Relaxed surfaces of Mn2AlC (P63/mmc)

Miller indices refer to the conventional cell with roughly a = 2.9 Å, c = 12.3 Å. A slab's termination, or an adsorbate's site, needn't be the most stable one. Unless it was free, the lattice is the bulk crystal's, which may come from another functional.

A (10-11) slab (10 Al, 10 C and 20 Mn atoms, net moment 1.8 μB), relaxed in r2SCAN with the first 15 atoms held:
40
Lattice="2.8545 0 0 1.4272 13.0419 0 0 0 27.2295" pbc="T T F"
Mn 1.427 12.55 11.599
C 1.427 4.881 11.797
Mn 2.854 10.253 11.994
Mn 2.854 3.654 12.399
Al 1.427 1.425 12.808
C 1.427 11.168 13.01
Al 2.854 7.868 13.212
Mn 1.427 5.639 13.621
Mn 2.854 12.082 14.026
C 2.854 4.412 14.224
Mn 1.427 9.785 14.422
Mn 1.427 3.186 14.826
Al 2.854 0.957 15.235
C 2.854 10.699 15.437
Al 1.427 7.4 15.64
Mn 2.854 11.225 7.202
C 1.427 12.241 8.064
Al 2.854 8.719 8.324
Mn 1.427 6.524 8.791
C 2.854 5.277 9.242
Mn 2.854 12.984 9.164
Mn 1.427 10.683 9.563
Mn 1.427 4.182 9.966
Al 2.854 1.92 10.311
C 2.854 11.629 10.575
Al 1.427 8.331 10.79
Mn 2.854 6.112 11.19
Mn 2.854 5.16 16.021
Mn 1.427 11.624 16.446
C 1.427 3.963 16.65
Mn 2.854 9.351 16.953
Mn 2.854 2.732 17.257
Al 1.427 0.519 17.616
Al 2.854 6.911 18.039
C 1.427 10.201 17.983
Mn 1.427 4.711 18.471
Mn 2.854 11.179 18.878
C 2.854 3.602 19.188
Mn 1.427 2.346 19.617
Al 2.854 0.127 20.027
